Relaxed structures: P6/mmm YSi2(10-11) on P63/mmc Ta2GaC(0001)

3 cells of YSi2(10-11) on 8 of Ta2GaC(0001), with [1-10-1] along [5-4-10]; the film is strained by +1.5% and +1.0% in the plane and −0.8% along its normal. The learned potential PET-MAD placed the film on the substrate, for up to three pairs of terminations. DFT then relaxed up to 6 Å on each side of the interface, with the rest of the substrate held and the rest of the film rigid, and the same atoms of each slab alone.

The interface (16 C, 16 Ga, 30 Si, 32 Ta and 15 Y atoms), relaxed in r2SCAN+rVV10:
109
Lattice="-1.5483 8.0451 0 -7.7415 -2.6817 0 0 0 38.4" pbc="T T F"
Ga -7.739 -0.894 6.736
Ga -4.643 -0.894 6.736
Ga -6.191 1.788 6.736
Ga -3.094 1.788 6.736
Ga -7.739 4.469 6.736
Ga -4.643 4.469 6.736
Ga -1.546 4.469 6.736
Ga -3.094 7.151 6.736
Ta -6.192 -1.783 8.861
Ta -7.74 0.899 8.861
Ta -4.644 0.899 8.861
Ta -1.547 0.899 8.861
Ta -6.192 3.58 8.861
Ta -3.095 3.58 8.861
Ta -4.644 6.262 8.861
Ta -1.547 6.262 8.861
C -7.739 -2.678 10.097
C -6.191 0.003 10.097
C -3.095 0.003 10.097
C -7.739 2.685 10.097
C -4.643 2.685 10.097
C -1.546 2.685 10.097
C -6.191 5.367 10.097
C -3.095 5.367 10.097
Ta -7.741 -0.89 11.355
Ta -4.645 -0.89 11.355
Ta -6.193 1.792 11.355
Ta -3.097 1.792 11.355
Ta -7.741 4.474 11.355
Ta -4.645 4.474 11.355
Ta -1.548 4.474 11.355
Ta -3.097 7.156 11.355
Ga -6.193 -1.788 13.508
Ga -7.742 0.894 13.508
Ga -4.645 0.894 13.508
Ga -1.548 0.894 13.508
Ga -6.193 3.576 13.508
Ga -3.097 3.576 13.508
Ga -4.645 6.257 13.508
Ga -1.548 6.257 13.508
Ta -7.76 -0.893 15.629
Ta -6.201 1.806 15.629
Ta -4.629 -0.901 15.657
Ta -3.097 1.789 15.657
Ta -7.741 4.472 15.657
Ta -4.643 4.513 15.675
Ta -1.562 4.479 15.676
Ta -3.132 7.13 15.675
C -6.202 0.007 16.839
C -3.096 -0.035 16.93
C -0.022 -0.005 16.865
C -7.73 2.671 16.886
C -4.65 2.705 16.865
C -1.532 2.68 16.886
C -6.161 5.383 16.93
C -3.131 5.385 16.976
Ta -6.206 -1.778 18.058
Ta -7.71 0.878 18.144
Ta -4.658 0.903 18.058
Ta -1.527 0.896 18.119
Ta -6.183 3.558 18.119
Ta -3.087 3.558 18.091
Ta -1.526 6.261 18.091
Ta -4.664 6.27 18.386
Si -5.271 -0.53 20.079
Si -7.848 -0.875 20.247
Si -6.261 1.874 20.246
Si -4.567 3.804 20.233
Si -2.478 7.42 20.233
Y -3.271 1.184 20.885
Y -1.576 4.489 20.896
Y -7.304 4.926 20.885
Si -4.277 6.047 21.139
Si -1.615 2.233 22.9
Si -7.384 2.969 22.901
Si -3.932 -1.302 22.999
Y -6.478 0.168 23.206
Y -4.46 3.848 23.368
Y -2.463 7.307 23.368
Si -3.496 0.948 23.741
Si -7.211 5.241 23.741
Si -1.431 4.405 23.805
Si -6.894 -1.974 25.526
Si -4.83 1.602 25.526
Si -2.765 5.178 25.526
Y -3.875 -1.333 25.96
Y -1.811 2.243 25.96
Y -7.488 3.136 25.96
Si -6.538 0.205 26.391
Si -4.473 3.78 26.391
Si -2.409 7.356 26.391
Si -2.246 0.115 28.123
Si -7.923 1.009 28.123
Si -5.859 4.585 28.123
Y -6.954 -1.933 28.546
Y -4.889 1.643 28.546
Y -2.825 5.218 28.546
Si -3.983 -1.268 28.959
Si -1.918 2.308 28.959
Si -7.595 3.202 28.959
Si -5.164 -0.582 30.914
Si -3.1 2.993 30.914
Si -8.777 3.887 30.914
Y -2.165 0.068 31.019
Y -7.842 0.962 31.019
Y -5.778 4.537 31.019
Si -6.992 -1.909 31.688
Si -4.928 1.667 31.688
Si -2.863 5.242 31.688

The strained slab of P6/mmm YSi2(10-11) alone (30 Si and 15 Y atoms), relaxed in r2SCAN+rVV10:
45
Lattice="-1.5483 8.0451 0 -7.7415 -2.6817 0 0 0 25.6" pbc="T T F"
Si -6.644 0.269 7.084
Si -4.581 3.845 7.082
Si -2.517 7.421 7.082
Y -3.69 0.946 7.722
Y -1.625 4.522 7.722
Y -7.302 5.415 7.722
Si -0.718 1.615 7.805
Si -6.395 2.508 7.804
Si -4.33 6.084 7.807
Si -3.948 -1.289 9.789
Si -1.883 2.286 9.788
Si -7.56 3.18 9.788
Y -6.641 0.266 10.203
Y -4.577 3.842 10.203
Y -2.513 7.417 10.203
Si -3.626 0.909 10.574
Si -1.562 4.485 10.574
Si -7.239 5.378 10.574
Si -6.988 -1.919 12.367
Si -4.923 1.657 12.367
Si -2.859 5.233 12.367
Y -3.968 -1.278 12.801
Y -1.904 2.298 12.801
Y -7.581 3.192 12.801
Si -6.631 0.26 13.232
Si -4.567 3.836 13.232
Si -2.502 7.411 13.232
Si -2.34 0.171 14.964
Si -8.017 1.064 14.964
Si -5.952 4.64 14.964
Y -7.047 -1.878 15.388
Y -4.983 1.698 15.388
Y -2.918 5.274 15.388
Si -4.076 -1.212 15.801
Si -2.012 2.363 15.801
Si -7.689 3.257 15.801
Si -5.258 -0.527 17.755
Si -3.193 3.049 17.755
Si -8.87 3.942 17.755
Y -2.259 0.123 17.861
Y -7.936 1.017 17.861
Y -5.871 4.592 17.861
Si -7.085 -1.854 18.529
Si -5.021 1.722 18.529
Si -2.957 5.297 18.529
